Relaxed structures: CdTe/Zn0.3125Cd0.5625Mg0.125Te on CdTe(110)

Each layer is strained to the substrate's lattice, and an alloy is one quasirandom cell.

Bulk Zn0.3125Cd0.5625Mg0.125Te, strained in its (110) plane (9 Cd, 2 Mg, 16 Te and 5 Zn atoms), relaxed in r2SCAN+rVV10:
32
Lattice="9.232 0 0 0 13.056 0 0 0 8.8445" pbc="T T T"
Te 2.342 4.805 1.001
Te 6.889 4.951 1.112
Cd 0.046 6.502 1.115
Mg 4.562 6.517 1.112
Te 6.928 11.66 1.091
Zn 0.038 13.04 1.103
Zn 4.582 13.034 1.101
Te 2.308 11.532 1.175
Te 9.228 1.556 3.226
Te 4.613 1.467 3.317
Cd 2.329 3.151 3.295
Cd 6.895 3.16 3.294
Te 0.126 8.32 3.314
Te 4.498 8.277 3.282
Cd 6.911 9.841 3.284
Zn 2.336 9.881 3.295
Te 6.926 4.897 5.523
Cd 0.049 6.504 5.514
Cd 4.573 6.507 5.515
Te 2.419 11.437 5.462
Te 6.816 11.563 5.536
Cd 0.042 13.008 5.546
Zn 4.58 13.031 5.532
Te 2.311 4.76 5.625
Te 4.508 1.531 7.739
Te 0.02 8.258 7.737
Te 0.111 1.624 7.838
Zn 2.333 3.14 7.756
Cd 6.903 3.144 7.763
Te 4.578 8.214 7.772
Cd 6.897 9.841 7.768
Mg 2.319 9.853 7.765

A superlattice of the two layers (50 Cd, 4 Mg, 64 Te and 10 Zn atoms), relaxed in r2SCAN:
128
Lattice="9.232 0 0 0 13.056 0 0 0 36.1529" pbc="T T T"
Te 2.317 4.773 1.046
Cd 4.595 0.035 1.126
Cd 0.031 6.468 1.147
Cd 0.024 0.03 1.178
Te 6.922 4.868 1.177
Cd 4.59 6.466 1.177
Te 2.31 11.418 1.163
Te 6.924 11.479 1.216
Cd 2.307 3.263 3.441
Te 0.002 1.631 3.503
Te 4.612 1.626 3.465
Cd 6.923 3.253 3.492
Te 0.005 8.122 3.454
Te 4.611 8.131 3.469
Cd 2.306 9.772 3.469
Cd 6.926 9.766 3.475
Te 2.308 4.883 5.761
Te 6.922 4.887 5.796
Cd 0.001 6.516 5.781
Cd 4.613 6.518 5.789
Te 2.307 11.406 5.777
Te 6.923 11.404 5.78
Cd -0.001 13.037 5.794
Cd 4.615 13.041 5.772
Te 0 1.617 8.099
Te 4.613 1.612 8.089
Cd 6.921 3.246 8.096
Cd 2.308 3.251 8.074
Te 0 8.15 8.088
Te 4.613 8.15 8.095
Cd 2.307 9.784 8.092
Cd 6.922 9.779 8.091
Te 2.307 4.879 10.387
Te 6.922 4.882 10.401
Cd 0 6.512 10.392
Cd 4.613 6.511 10.398
Te 2.307 11.41 10.405
Te 6.922 11.414 10.394
Cd 0 13.044 10.411
Cd 4.613 13.048 10.412
Te -0.001 1.628 12.716
Te 4.613 1.623 12.728
Cd 2.308 3.257 12.703
Cd 6.921 3.255 12.711
Te 4.614 8.131 12.713
Te 9.231 8.132 12.708
Cd 2.307 9.77 12.71
Cd 6.921 9.767 12.69
Te 6.921 4.848 15.046
Te 2.308 4.855 15.036
Cd 4.616 6.502 15.025
Cd 9.229 6.498 15.019
Te 2.309 11.427 15.001
Te 6.92 11.429 14.97
Cd 9.23 13.053 15.024
Cd 4.615 0.003 15.051
Cd 2.308 3.19 17.331
Cd 6.923 3.186 17.35
Te -0.001 8.203 17.279
Te 4.615 8.187 17.301
Cd 2.312 9.836 17.335
Cd 6.918 9.834 17.297
Te 0.006 1.533 17.401
Te 4.608 1.527 17.448
Te 6.894 4.976 19.549
Mg 4.598 6.567 19.548
Te 6.925 11.612 19.507
Zn 0.022 13.005 19.539
Te 2.342 4.936 19.566
Cd 0.021 6.564 19.582
Te 2.308 11.531 19.623
Zn 4.595 13.001 19.597
Te 9.229 1.557 21.642
Cd 6.896 3.168 21.723
Te 4.502 8.298 21.726
Zn 2.336 9.896 21.743
Cd 6.906 9.861 21.739
Te 4.615 1.467 21.785
Cd 2.331 3.157 21.766
Te 0.118 8.357 21.782
Te 2.418 11.445 23.918
Te 6.926 4.906 23.956
Cd 0.047 6.518 23.963
Cd 4.573 6.517 23.955
Te 6.816 11.579 23.993
Cd 0.042 13.024 23.98
Zn 4.578 13.041 24.004
Te 2.309 4.773 24.091
Te 4.505 1.552 26.193
Zn 2.33 3.16 26.222
Cd 6.902 3.161 26.205
Te 4.58 8.216 26.223
Te 0.026 8.27 26.191
Cd 6.898 9.848 26.22
Mg 2.326 9.857 26.214
Te 0.111 1.64 26.276
Te 2.352 4.826 28.312
Te 6.898 4.962 28.404
Cd 0.053 6.522 28.42
Mg 4.581 6.524 28.411
Te 6.927 11.668 28.39
Zn 4.58 13.041 28.381
Zn 0.037 13.051 28.381
Te 2.307 11.54 28.46
Te 9.229 1.56 30.512
Te 4.613 1.474 30.591
Cd 2.328 3.163 30.601
Cd 6.897 3.17 30.589
Te 0.123 8.349 30.614
Te 4.501 8.301 30.566
Zn 2.335 9.901 30.59
Cd 6.909 9.87 30.6
Te 6.926 4.947 32.792
Cd 0.046 6.542 32.815
Cd 4.575 6.541 32.804
Te 2.42 11.434 32.773
Cd 0.044 13.014 32.838
Zn 4.579 13.038 32.799
Te 2.31 4.815 32.906
Te 6.816 11.565 32.883
Te 4.507 1.636 34.918
Zn 2.333 3.212 35.033
Cd 6.898 3.214 35.032
Te 0.109 1.727 35.057
Te 0.025 8.229 35.083
Te 4.582 8.191 35.096
Mg 2.322 9.812 35.053
Cd 6.901 9.808 35.096
